Relaxed structures from a DFT study of an O vacancy near the interface of Al2O3 on GaN(0001)

They can include metastable forms and reference structures, such as a clean host or a free molecule. Learned potentials proposed many of the starting structures, and made any amorphous part.

A periodic cell (Al52Ga75H4N75O78, charge +2), relaxed in r2SCAN:
284
Lattice="11.4785 0 0 -0.4415 11.47 0 -0.3313 -0.3754 23.6772" pbc="T T T"
N 3.424 0.888 0.003
N 5.592 3.244 0.011
N 8.737 2.462 0.142
N 2.531 4.019 0.092
N 10.94 4.809 0.108
N 7.846 5.51 0.076
N 6.949 8.562 0.15
N 0.794 10.107 0.084
N 6.535 0.178 0.247
N 0.335 1.704 0.209
N 4.733 6.284 0.201
N 3.882 9.359 0.187
N 1.668 7.077 0.272
N 10.029 7.853 0.324
N 9.148 10.905 0.3
Ga 5.161 1.491 0.708
Ga 2.158 2.212 0.722
Ga 7.354 3.746 0.718
Ga 10.477 3.035 0.779
Ga 4.308 4.478 0.779
Ga 1.211 5.251 0.803
Ga 9.576 6.014 0.822
Ga 6.542 6.764 0.802
Ga 5.652 9.835 0.827
Ga 2.546 10.637 0.782
Ga 10.958 11.362 0.829
Ga 8.293 0.742 0.88
Ga 3.46 7.578 0.852
Ga 0.331 8.367 0.866
Ga 8.669 9.101 0.909
N 5.191 1.458 2.689
N 2.117 2.221 2.691
N 10.508 2.996 2.734
N 7.403 3.748 2.707
N 4.312 4.507 2.738
N 2.547 10.639 2.735
N 8.292 0.71 2.803
N 1.229 5.28 2.752
N 9.617 6.032 2.771
N 6.534 6.805 2.756
N 3.437 7.58 2.782
N 0.353 8.348 2.796
N 8.722 9.11 2.828
N 5.649 9.869 2.765
N 10.955 11.397 2.765
Ga 6.513 0.197 3.381
Ga 3.435 0.957 3.359
Ga 0.357 1.723 3.376
Ga 8.74 2.504 3.389
Ga 5.646 3.234 3.354
Ga 2.55 3.998 3.374
Ga 10.948 4.77 3.404
Ga 7.85 5.521 3.384
Ga 4.767 6.29 3.378
Ga 1.672 7.057 3.411
Ga 10.056 7.818 3.412
Ga 6.956 8.588 3.423
Ga 3.876 9.373 3.39
Ga 0.798 10.131 3.418
Ga 9.182 10.901 3.418
N 6.533 0.199 5.331
N 3.434 0.961 5.319
N 0.357 1.721 5.341
N 5.658 3.247 5.317
N 2.551 4.009 5.34
N 7.871 5.541 5.341
N 4.774 6.311 5.334
N 3.884 9.378 5.341
N 8.763 2.493 5.35
N 10.959 4.774 5.363
N 1.677 7.063 5.361
N 10.07 7.823 5.366
N 6.978 8.607 5.366
N 0.795 10.128 5.362
N 9.196 10.898 5.366
Ga 5.202 1.465 5.946
Ga 4.326 4.522 5.938
Ga -0.077 -0.06 5.995
Ga 8.304 0.704 5.966
Ga 2.116 2.228 5.982
Ga 10.527 2.998 6.005
Ga 7.426 3.761 5.958
Ga 1.237 5.285 6.005
Ga 9.635 6.04 6.002
Ga 6.547 6.815 5.963
Ga 3.446 7.589 5.96
Ga 0.354 8.341 5.993
Ga 8.756 9.109 5.99
Ga 5.652 9.889 5.972
Ga 2.559 10.65 5.971
N 8.317 0.7 7.925
N 5.199 1.468 7.897
N 7.442 3.766 7.912
N 4.332 4.537 7.894
N 6.567 6.833 7.913
N 3.45 7.604 7.915
N 0.363 8.338 7.949
N 8.78 9.109 7.948
N 5.663 9.904 7.928
N 2.558 10.654 7.924
N -0.061 -0.068 7.956
N 2.115 2.234 7.956
N 10.551 3.006 7.987
N 1.245 5.297 7.987
N 9.652 6.034 7.975
Ga 6.541 0.229 8.548
Ga 8.765 2.482 8.54
Ga 5.664 3.252 8.474
Ga 2.585 4.018 8.55
Ga 4.792 6.332 8.489
Ga 6.997 8.628 8.532
Ga 3.89 9.393 8.53
Ga 3.445 0.956 8.554
Ga 0.362 1.694 8.62
Ga 7.871 5.551 8.565
Ga 1.699 7.094 8.582
Ga 10.089 7.819 8.604
Ga 0.813 10.109 8.585
Ga 9.207 10.903 8.574
Ga 10.972 4.79 8.661
N 5.674 3.254 10.407
N 4.804 6.353 10.426
N 6.521 0.281 10.514
N 3.422 0.961 10.527
N 8.778 2.488 10.48
N 2.632 4.012 10.535
N 7.852 5.555 10.535
N 6.999 8.668 10.483
N 3.896 9.424 10.486
N 0.839 10.056 10.546
N 9.223 10.911 10.529
N 0.358 1.656 10.633
N 1.736 7.104 10.56
N 10.094 7.795 10.569
N 11.012 4.8 10.741
Ga 7.426 3.741 11.025
Ga 4.436 4.561 11
Ga 5.669 9.958 11.042
Ga 5.169 1.539 11.107
Ga 2.124 2.245 11.118
Ga 6.537 6.872 11.099
Ga 3.522 7.645 11.078
Ga 8.778 9.136 11.096
Ga 8.316 0.71 11.186
Ga 10.5 2.959 11.161
Ga 1.39 5.319 11.174
Ga 2.564 10.646 11.162
Ga -0.496 11.275 11.246
Ga 9.574 6.058 11.297
Ga 0.367 8.293 11.254
H 8.305 0.644 12.726
O 7.294 3.339 12.842
O 4.875 4.78 12.84
O 4.744 2.016 12.927
O 6.563 7.344 12.916
O 3.956 7.58 12.911
O 8.976 9.015 12.943
O 5.405 10.029 12.893
O 1.913 2.422 13.031
O 2.088 5.631 13.005
O -0.197 10.597 13.005
O 10.311 2.764 13.075
O 8.967 6.152 13.11
O 2.614 10.879 13.076
O 0.203 7.893 13.18
Al 3.777 5.943 13.582
Al 5.665 3.397 13.732
Al 8.145 7.654 13.703
Al 5.356 8.431 13.731
Al 8.659 2.887 13.891
Al 0.396 2.665 13.956
Al 0.817 6.412 13.953
Al 10.52 9.215 14
Al 4.185 10.777 13.962
Al 3.338 2.141 14.076
O -0.3 5.095 14.249
Al 1.125 11.183 14.212
O 0.268 1.003 14.653
O 8.6 1.359 14.84
Al 9.569 5.692 14.773
O 4.129 3.468 14.943
O 5.416 0.5 14.988
O 9.57 7.698 15.026
O 6.899 8.548 14.966
O 4.304 9.312 14.998
O 8.891 4.092 15.113
O 2.932 0.784 15.193
O 6.652 2.994 15.22
O 4.159 6.277 15.245
O 9.499 10.33 15.214
Al 10.145 0.595 15.312
O 0.753 9.818 15.286
O 1.031 3.287 15.485
Al 6.94 1.177 15.589
O 1.322 6.242 15.675
O 7.485 6.012 15.946
Al 8.027 9.68 15.898
Al 0.234 4.828 16.132
Al 7.447 4.261 16.311
Al 2.879 6.495 16.39
Al 4.406 0.868 16.527
O 10.276 5.829 16.512
Al 6.753 7.474 16.453
O 7.166 11.051 16.498
Al 4.294 3.959 16.662
Al 4.071 9.153 16.709
O 10.51 1.539 16.771
Al 0.718 2.211 16.897
O 2.573 8.189 16.88
Al 1.046 9.201 16.876
Al 9.704 7.448 16.95
O 8.134 8.395 17.138
O 6.094 1.413 17.198
O 3.765 2.382 17.314
O 5.882 4.424 17.387
O 5.304 7.98 17.366
O 10.877 8.738 17.387
O 3.134 5.129 17.482
O 3.937 10.75 17.456
O 0.148 3.753 17.667
O 8.612 3.893 17.732
Al 7.115 0.334 18.04
Al 9.59 2.459 17.975
O 1.558 1.419 18.208
O 1.528 9.879 18.498
O 8.529 1.151 18.61
O 9.645 6.892 18.772
Al 9.002 5.199 18.917
Al 3.344 2.328 19.044
Al 10.353 9.427 18.976
Al 5.026 7.645 19.15
Al 5.827 4.587 19.199
O 5.915 10.753 19.231
O -0.614 11.1 19.226
Al 1.569 0.002 19.273
O 1.549 6.602 19.333
O 8.725 10.103 19.318
Al 2.862 5.305 19.381
O 4.6 5.974 19.411
O 3.692 8.788 19.397
Al 4.088 10.631 19.405
O 10.55 2.196 19.458
Al 0.308 3.477 19.5
O 2.148 3.637 19.494
O 3.415 0.588 19.628
Al 1.848 8.413 19.625
Al 9.845 0.519 19.669
O 4.821 3.22 19.726
O 10.597 4.846 19.737
O 7.448 5.108 19.773
Al -0.296 6.623 19.808
Al 7.153 9.659 19.85
O 6.509 8.074 19.904
O -0.014 8.446 19.969
O 1.561 -0.272 21.16
O 2.979 5.194 21.321
O 3.949 10.581 21.333
O 9.297 0.632 21.386
O 6.713 2.041 21.376
O 0.514 3.555 21.387
O 1.957 8.636 21.434
O 3.409 2.275 21.589
Al 5.239 2.922 21.623
O 8.907 3.849 21.625
O 5.748 4.761 21.604
O 10.778 6.38 21.581
O 7.275 9.735 21.612
Al 3.167 0.455 21.73
Al 7.545 5.114 21.742
O 8.019 6.912 21.721
O 4.804 7.638 21.698
O 10.056 9.293 21.781
Al 8.321 2.13 21.944
Al 2.229 3.643 21.873
Al 10.576 4.537 21.872
Al 6.625 8.064 21.902
Al 0.45 9.626 21.851
Al 4.434 5.894 22.027
Al 3.602 8.971 22.017
Al 9.618 7.553 22.186
Al 8.769 10.491 22.164
H 6.242 -0.207 22.902
H -0.01 1.32 22.864
H 1.329 6.729 22.929

A periodic cell (Al52Ga75H4N75O78), relaxed in r2SCAN:
284
Lattice="11.4785 0 0 -0.4415 11.47 0 -0.3313 -0.3754 23.6772" pbc="T T T"
N 8.735 2.455 0.123
N 2.525 4.014 0.066
N 10.942 4.796 0.1
N 7.851 5.5 0.051
N 6.952 8.556 0.144
N 0.794 10.096 0.051
N 6.53 0.169 0.234
N 0.332 1.692 0.192
N 4.734 6.275 0.177
N 3.886 9.359 0.172
N 1.669 7.067 0.253
N 10.033 7.838 0.307
N 9.147 10.893 0.294
Ga 5.153 1.485 0.689
Ga 2.155 2.207 0.701
Ga 7.348 3.738 0.695
Ga 10.474 3.02 0.767
Ga 4.302 4.471 0.757
Ga 1.213 5.241 0.792
Ga 9.573 6.003 0.809
Ga 6.541 6.753 0.784
Ga 3.463 7.573 0.831
Ga 0.334 8.361 0.847
Ga 5.651 9.824 0.824
Ga 2.542 10.629 0.762
Ga 10.962 11.345 0.812
Ga 8.289 0.731 0.864
Ga 8.67 9.087 0.898
N 5.174 1.439 2.672
N 2.105 2.203 2.67
N 10.494 2.973 2.717
N 7.385 3.729 2.681
N 4.296 4.491 2.716
N 1.216 5.262 2.737
N 6.516 6.786 2.737
N 2.532 10.617 2.719
N 10.948 11.371 2.747
N 8.276 0.688 2.784
N 9.601 6.014 2.756
N 3.423 7.561 2.762
N 0.344 8.329 2.775
N 8.709 9.088 2.814
N 5.633 9.847 2.76
Ga 5.627 3.216 3.342
Ga 6.494 0.177 3.373
Ga 3.418 0.934 3.35
Ga 0.346 1.698 3.362
Ga 8.719 2.485 3.371
Ga 2.537 3.978 3.366
Ga 10.933 4.749 3.393
Ga 7.828 5.499 3.369
Ga 4.748 6.271 3.374
Ga 1.659 7.038 3.406
Ga 10.049 7.801 3.402
Ga 6.942 8.564 3.417
Ga 3.856 9.349 3.39
Ga 0.787 10.106 3.419
Ga 9.171 10.88 3.405
N 6.503 0.164 5.319
N 3.405 0.924 5.306
N 0.337 1.683 5.314
N 8.726 2.465 5.319
N 5.625 3.22 5.299
N 2.526 3.978 5.321
N 10.927 4.744 5.341
N 7.829 5.512 5.314
N 4.74 6.284 5.325
N 1.65 7.032 5.349
N 10.054 7.803 5.348
N 3.85 9.338 5.338
N 9.178 10.868 5.346
N 6.954 8.575 5.356
N 0.774 10.088 5.36
Ga 8.282 0.673 5.948
Ga 5.169 1.438 5.94
Ga 4.295 4.494 5.949
Ga 11.383 -0.094 5.998
Ga 2.091 2.199 5.981
Ga 10.496 2.954 5.977
Ga 7.393 3.732 5.954
Ga 1.21 5.252 6.005
Ga 9.591 6.019 5.971
Ga 6.51 6.783 5.969
Ga 3.408 7.549 5.988
Ga 0.337 8.301 6.02
Ga 8.734 9.081 5.985
Ga 5.617 9.849 5.971
Ga 2.532 10.615 5.99
N 8.29 0.655 7.888
N 5.157 1.433 7.879
N 2.084 2.196 7.936
N 10.504 2.934 7.924
N 7.397 3.73 7.901
N 4.29 4.505 7.894
N 9.574 6.022 7.91
N 6.514 6.798 7.913
N 3.392 7.545 7.941
N 8.748 9.079 7.935
N 5.61 9.848 7.917
N 2.521 10.607 7.939
N -0.079 -0.113 7.951
N 1.194 5.244 7.959
N 0.343 8.281 7.977
Ga 6.511 0.185 8.502
Ga 8.724 2.438 8.527
Ga 5.616 3.216 8.489
Ga 4.747 6.291 8.533
Ga 6.967 8.591 8.531
Ga 3.402 0.921 8.573
Ga 0.337 1.662 8.62
Ga 2.533 3.981 8.589
Ga 10.881 4.744 8.576
Ga 7.821 5.516 8.575
Ga 10.05 7.774 8.6
Ga 3.837 9.331 8.568
Ga 0.777 10.06 8.629
Ga 9.185 10.871 8.573
Ga 1.652 6.997 8.674
N 6.506 0.224 10.425
N 5.622 3.21 10.416
N 3.389 0.909 10.528
N 8.713 2.42 10.457
N 2.585 3.968 10.533
N 10.778 4.736 10.49
N 7.763 5.522 10.546
N 4.764 6.312 10.471
N 6.981 8.641 10.473
N 3.836 9.339 10.523
N 9.217 10.882 10.519
N 0.34 1.634 10.613
N 10.048 7.75 10.56
N 0.789 10.001 10.599
N 1.674 6.942 10.666
Ga 7.376 3.689 11.04
Ga 4.364 4.514 11.037
Ga 5.628 9.928 10.995
Ga 5.168 1.46 11.074
Ga 10.447 2.934 11.099
Ga 6.492 6.862 11.14
Ga 8.77 9.115 11.096
Ga 8.271 0.654 11.167
Ga 2.113 2.214 11.192
Ga 9.51 5.998 11.25
Ga 3.454 7.551 11.182
Ga 2.524 10.604 11.213
Ga 0.337 8.197 11.26
Ga -0.511 11.287 11.284
Ga 1.124 5.069 11.389
H 8.271 0.557 12.7
O 7.3 3.263 12.85
O 5.419 10.19 12.824
O 4.993 1.594 12.938
O 4.924 4.653 12.861
O 6.62 7.458 12.926
O 9.073 9.048 12.944
O 10.341 2.908 13.041
O 4.098 7.547 12.984
O 1.855 2.428 13.072
O 9.011 6.165 13.122
O -0.226 10.819 13.115
O 2.601 10.907 13.089
O 0.234 7.956 13.208
Al 0.488 3.698 13.473
O 2.311 5.71 13.529
Al 5.614 3.154 13.72
Al 4.006 5.915 13.728
Al 8.216 7.704 13.696
Al 5.384 8.637 13.706
Al 4.71 -0.195 13.76
Al 8.715 2.912 13.862
Al 10.61 9.308 14.025
Al 0.909 6.542 14.058
Al 1.204 11.233 14.297
O -0.251 5.168 14.399
Al 2.692 2.471 14.627
O 8.661 1.367 14.779
Al 9.531 5.736 14.84
O 4.125 3.435 14.915
O 4.369 9.458 14.94
O 6.969 8.642 14.968
O 5.574 0.498 15.121
O 8.901 4.111 15.106
O 9.621 7.675 15.057
O 3.046 0.824 15.24
O 0.496 0.897 15.203
O 6.652 3.006 15.248
O 0.794 9.732 15.229
O 9.537 10.347 15.234
Al 10.216 0.622 15.318
O 1.235 3.364 15.346
O 4.32 6.085 15.46
Al 7.056 1.231 15.66
O 7.542 6.055 15.912
O 1.247 6.399 15.872
Al 8.063 9.748 15.936
Al 0.275 4.881 16.226
Al 7.454 4.29 16.284
Al 2.905 6.538 16.415
Al 6.792 7.524 16.412
Al 4.507 0.947 16.521
Al 4.35 4.14 16.58
O 10.235 5.814 16.633
Al 4.155 9.267 16.619
O 7.288 11.136 16.602
Al 0.638 2.05 16.69
O 10.341 1.58 16.804
O 2.689 8.255 16.848
Al 1.106 9.18 16.843
Al 9.74 7.494 16.956
O 8.171 8.429 17.146
O 6.173 1.499 17.279
O 3.833 2.497 17.253
O 5.365 8.067 17.343
O 5.922 4.513 17.384
O -0.545 8.752 17.397
O 3.115 5.17 17.518
O 4 10.816 17.476
O 0.201 3.668 17.55
O 8.591 3.916 17.73
Al 9.532 2.481 18.039
Al 7.14 0.387 18.118
O 1.566 1.424 18.101
O 1.571 9.887 18.472
O 8.505 1.207 18.776
Al 9.048 5.274 18.83
O 9.663 7.004 18.827
Al 3.354 2.37 18.948
Al 10.37 9.425 18.977
Al 5.052 7.684 19.096
Al 1.591 0.031 19.2
Al 5.859 4.62 19.187
O -0.592 11.108 19.195
O 1.577 6.644 19.334
O 8.753 10.119 19.348
O 5.933 10.769 19.267
Al 0.343 3.478 19.4
Al 2.885 5.329 19.372
O 4.626 6.016 19.408
O 3.725 8.814 19.421
Al 4.1 10.666 19.378
O 10.583 2.215 19.464
O 2.166 3.649 19.476
O 3.416 0.637 19.598
O 10.665 4.887 19.595
Al 1.893 8.448 19.62
Al 9.889 0.532 19.688
O 4.829 3.254 19.709
O 7.498 5.146 19.75
Al -0.26 6.651 19.798
Al 7.173 9.667 19.848
O 6.522 8.084 19.902
O 0.031 8.495 20.006
O 1.571 -0.269 21.121
O 0.524 3.584 21.341
O 2.995 5.205 21.303
O 3.951 10.616 21.319
O 9.345 0.635 21.411
O 6.725 2.057 21.364
O 1.99 8.642 21.433
O 3.423 2.289 21.594
Al 5.241 2.93 21.587
O 8.936 3.848 21.594
O 5.771 4.774 21.574
O 10.773 6.356 21.553
O 7.278 9.742 21.615
Al 3.161 0.473 21.699
Al 7.57 5.119 21.698
O 8.023 6.918 21.718
O 4.823 7.652 21.712
Al 2.235 3.65 21.836
O 10.051 9.279 21.778
Al 0.459 9.615 21.798
Al 8.338 2.129 21.923
Al 10.595 4.524 21.872
Al 6.632 8.069 21.892
Al 4.453 5.907 21.999
Al 3.628 8.994 21.997
Al 9.623 7.543 22.169
Al 8.778 10.485 22.159
H -0.019 1.302 22.848
H 6.234 -0.223 22.89
H 1.336 6.718 22.91
N 3.085 0.508 23.66
N 5.26 2.865 23.668

A periodic cell (Al52Ga75H4N75O78, charge +2), relaxed in HSE06:
284
Lattice="11.4785 0 0 -0.4415 11.47 0 -0.3313 -0.3754 23.6772" pbc="T T T"
N 3.425 0.891 0.006
N 5.591 3.247 0.018
N 8.738 2.464 0.148
N 2.531 4.019 0.092
N 10.942 4.81 0.111
N 7.847 5.513 0.08
N 0.795 10.111 0.092
N 0.336 1.706 0.217
N 4.733 6.287 0.202
N 6.949 8.565 0.152
N 3.881 9.362 0.185
N 6.535 0.18 0.253
N 1.668 7.08 0.277
N 10.03 7.855 0.324
N 9.15 10.907 0.299
Ga 5.162 1.493 0.71
Ga 2.158 2.215 0.724
Ga 7.354 3.748 0.719
Ga 10.478 3.038 0.783
Ga 4.307 4.482 0.779
Ga 1.212 5.253 0.803
Ga 9.578 6.017 0.821
Ga 6.542 6.767 0.802
Ga 5.651 9.837 0.828
Ga 2.549 10.64 0.784
Ga 10.958 11.366 0.834
Ga 8.295 0.742 0.882
Ga 3.46 7.581 0.853
Ga 0.331 8.369 0.869
Ga 8.67 9.103 0.907
N 5.191 1.461 2.692
N 2.118 2.223 2.694
N 10.509 2.998 2.738
N 7.403 3.75 2.708
N 4.312 4.51 2.738
N 2.548 10.641 2.737
N 8.293 0.711 2.804
N 1.229 5.282 2.753
N 9.617 6.035 2.771
N 6.534 6.807 2.756
N 3.437 7.582 2.783
N 0.353 8.35 2.798
N 8.722 9.112 2.827
N 5.648 9.871 2.767
N 10.955 11.399 2.769
Ga 6.513 0.199 3.381
Ga 3.436 0.96 3.361
Ga 0.357 1.726 3.378
Ga 8.74 2.506 3.39
Ga 5.646 3.237 3.354
Ga 2.551 4 3.375
Ga 10.948 4.773 3.405
Ga 7.851 5.523 3.383
Ga 4.767 6.292 3.378
Ga 1.673 7.059 3.411
Ga 10.056 7.82 3.411
Ga 6.957 8.59 3.421
Ga 3.876 9.375 3.392
Ga 0.799 10.133 3.419
Ga 9.182 10.902 3.419
N 6.533 0.201 5.332
N 3.434 0.963 5.321
N 0.357 1.724 5.342
N 5.657 3.249 5.317
N 2.551 4.011 5.34
N 7.871 5.543 5.34
N 4.774 6.312 5.334
N 3.884 9.379 5.342
N 8.762 2.496 5.351
N 10.959 4.777 5.363
N 1.677 7.065 5.361
N 10.07 7.825 5.365
N 6.978 8.609 5.365
N 0.795 10.13 5.363
N 9.196 10.899 5.367
Ga 5.202 1.467 5.945
Ga 4.326 4.524 5.937
Ga -0.077 -0.058 5.994
Ga 8.304 0.706 5.966
Ga 2.116 2.23 5.982
Ga 10.528 3.001 6.004
Ga 7.426 3.763 5.957
Ga 1.237 5.287 6.004
Ga 9.634 6.043 6.001
Ga 6.547 6.817 5.961
Ga 3.446 7.59 5.959
Ga 0.354 8.343 5.991
Ga 8.756 9.111 5.988
Ga 5.652 9.891 5.97
Ga 2.559 10.652 5.971
N 8.317 0.703 7.924
N 5.199 1.47 7.897
N 7.441 3.769 7.91
N 4.331 4.538 7.894
N 6.566 6.835 7.912
N 3.451 7.604 7.914
N 0.363 8.34 7.946
N 8.779 9.112 7.946
N 5.662 9.905 7.925
N 2.558 10.655 7.923
N -0.061 -0.065 7.956
N 2.115 2.235 7.955
N 10.551 3.008 7.986
N 1.245 5.298 7.986
N 9.652 6.036 7.973
Ga 6.541 0.229 8.545
Ga 8.765 2.486 8.536
Ga 5.663 3.254 8.473
Ga 2.584 4.019 8.549
Ga 4.792 6.333 8.488
Ga 6.996 8.63 8.529
Ga 3.89 9.394 8.527
Ga 3.444 0.958 8.552
Ga 0.362 1.697 8.618
Ga 7.871 5.554 8.563
Ga 1.699 7.096 8.578
Ga 10.089 7.821 8.599
Ga 0.812 10.111 8.582
Ga 9.207 10.905 8.57
Ga 10.971 4.791 8.658
N 5.673 3.256 10.405
N 4.804 6.351 10.425
N 6.52 0.281 10.511
N 3.422 0.962 10.524
N 8.78 2.496 10.476
N 2.629 4.013 10.535
N 7.85 5.557 10.533
N 6.998 8.671 10.48
N 3.895 9.423 10.482
N 0.84 10.056 10.542
N 9.224 10.913 10.525
N 0.358 1.658 10.633
N 1.736 7.106 10.556
N 10.093 7.798 10.564
N 11.01 4.802 10.736
Ga 7.425 3.743 11.023
Ga 4.434 4.56 11
Ga 5.666 9.959 11.042
Ga 5.169 1.54 11.101
Ga 2.125 2.244 11.118
Ga 6.537 6.877 11.095
Ga 3.523 7.644 11.074
Ga 8.778 9.138 11.09
Ga 8.317 0.716 11.174
Ga 10.501 2.962 11.162
Ga 1.387 5.323 11.168
Ga 0.366 8.293 11.249
Ga 2.565 10.646 11.157
Ga -0.494 11.275 11.239
Ga 9.572 6.062 11.291
H 8.31 0.668 12.719
O 7.294 3.341 12.841
O 4.859 4.768 12.843
O 4.751 2.009 12.924
O 6.564 7.353 12.911
O 3.96 7.573 12.906
O 8.976 9.018 12.937
O 5.392 10.027 12.891
O 1.92 2.403 13.036
O 2.079 5.641 12.999
O -0.194 10.596 13
O 10.319 2.764 13.079
O 8.966 6.163 13.105
O 2.613 10.872 13.072
O 0.2 7.895 13.176
Al 3.769 5.941 13.58
Al 5.664 3.389 13.733
Al 8.144 7.662 13.699
Al 5.353 8.432 13.727
Al 8.657 2.889 13.892
Al 0.401 2.635 13.957
Al 0.812 6.417 13.955
Al 10.518 9.217 13.992
Al 4.176 10.774 13.969
Al 3.351 2.119 14.075
O -0.309 5.111 14.248
Al 1.127 11.168 14.21
O 0.273 0.985 14.66
O 8.606 1.36 14.836
Al 9.562 5.703 14.77
O 5.423 0.494 14.987
O 4.138 3.444 14.951
O 9.557 7.705 15.025
O 6.898 8.546 14.966
O 4.303 9.306 14.999
O 8.884 4.103 15.105
O 2.948 0.762 15.186
O 6.662 2.99 15.216
O 4.145 6.266 15.241
O 9.502 10.33 15.205
Al 10.145 0.592 15.313
O 0.752 9.807 15.285
O 1.005 3.279 15.485
Al 6.947 1.172 15.584
O 1.321 6.231 15.674
Al 8.036 9.672 15.888
O 7.482 6.014 15.962
Al 0.218 4.826 16.117
Al 7.449 4.263 16.311
Al 2.875 6.482 16.391
Al 4.418 0.858 16.527
O 10.271 5.835 16.502
Al 6.754 7.479 16.454
O 7.182 11.049 16.488
Al 4.3 3.944 16.668
Al 4.067 9.144 16.71
O 10.506 1.537 16.771
Al 0.706 2.217 16.908
O 2.569 8.18 16.879
Al 1.042 9.191 16.875
Al 9.697 7.445 16.952
O 8.133 8.399 17.139
O 6.103 1.399 17.191
O 3.774 2.368 17.321
O 5.885 4.411 17.39
O 5.304 7.978 17.369
O 10.871 8.737 17.388
O 3.144 5.121 17.485
O 3.941 10.741 17.456
O 0.141 3.758 17.666
O 8.615 3.889 17.732
Al 7.126 0.32 18.031
Al 9.589 2.455 17.977
O 1.552 1.425 18.214
O 1.52 9.874 18.496
O 8.533 1.144 18.608
O 9.645 6.876 18.765
Al 9.001 5.19 18.92
Al 3.344 2.327 19.049
Al 10.361 9.43 18.978
Al 5.827 4.586 19.201
Al 5.023 7.648 19.154
O 5.92 10.749 19.227
O -0.613 11.102 19.233
Al 1.571 0.002 19.273
O 1.551 6.599 19.34
O 8.732 10.101 19.33
Al 2.867 5.301 19.384
O 4.603 5.976 19.412
O 3.687 8.788 19.4
Al 4.088 10.628 19.402
O 10.548 2.196 19.456
Al 0.308 3.477 19.5
O 2.147 3.637 19.496
O 3.411 0.584 19.624
Al 1.841 8.411 19.627
Al 9.845 0.518 19.672
O 4.817 3.226 19.732
O 10.595 4.842 19.742
O 7.449 5.1 19.777
Al -0.299 6.618 19.806
O 6.502 8.082 19.913
Al 7.157 9.661 19.855
O -0.019 8.435 19.963
O 1.564 -0.271 21.163
O 2.987 5.189 21.321
O 3.946 10.582 21.329
O 9.293 0.633 21.387
O 6.714 2.055 21.386
O 0.517 3.56 21.386
O 1.951 8.642 21.434
O 3.41 2.272 21.588
Al 5.239 2.929 21.63
O 8.909 3.851 21.633
O 5.75 4.765 21.609
O 10.771 6.378 21.579
O 7.283 9.732 21.615
Al 3.167 0.453 21.731
Al 7.546 5.113 21.747
O 8.018 6.913 21.724
O 4.802 7.64 21.702
O 10.066 9.294 21.786
Al 2.232 3.643 21.871
Al 10.576 4.538 21.873
Al 6.625 8.065 21.906
Al 0.455 9.635 21.862
Al 8.32 2.134 21.953
Al 4.436 5.895 22.028
Al 3.599 8.973 22.014
Al 9.618 7.554 22.186
Al 8.775 10.491 22.163
H 6.243 -0.206 22.911
H -0.011 1.323 22.875
H 1.327 6.733 22.937
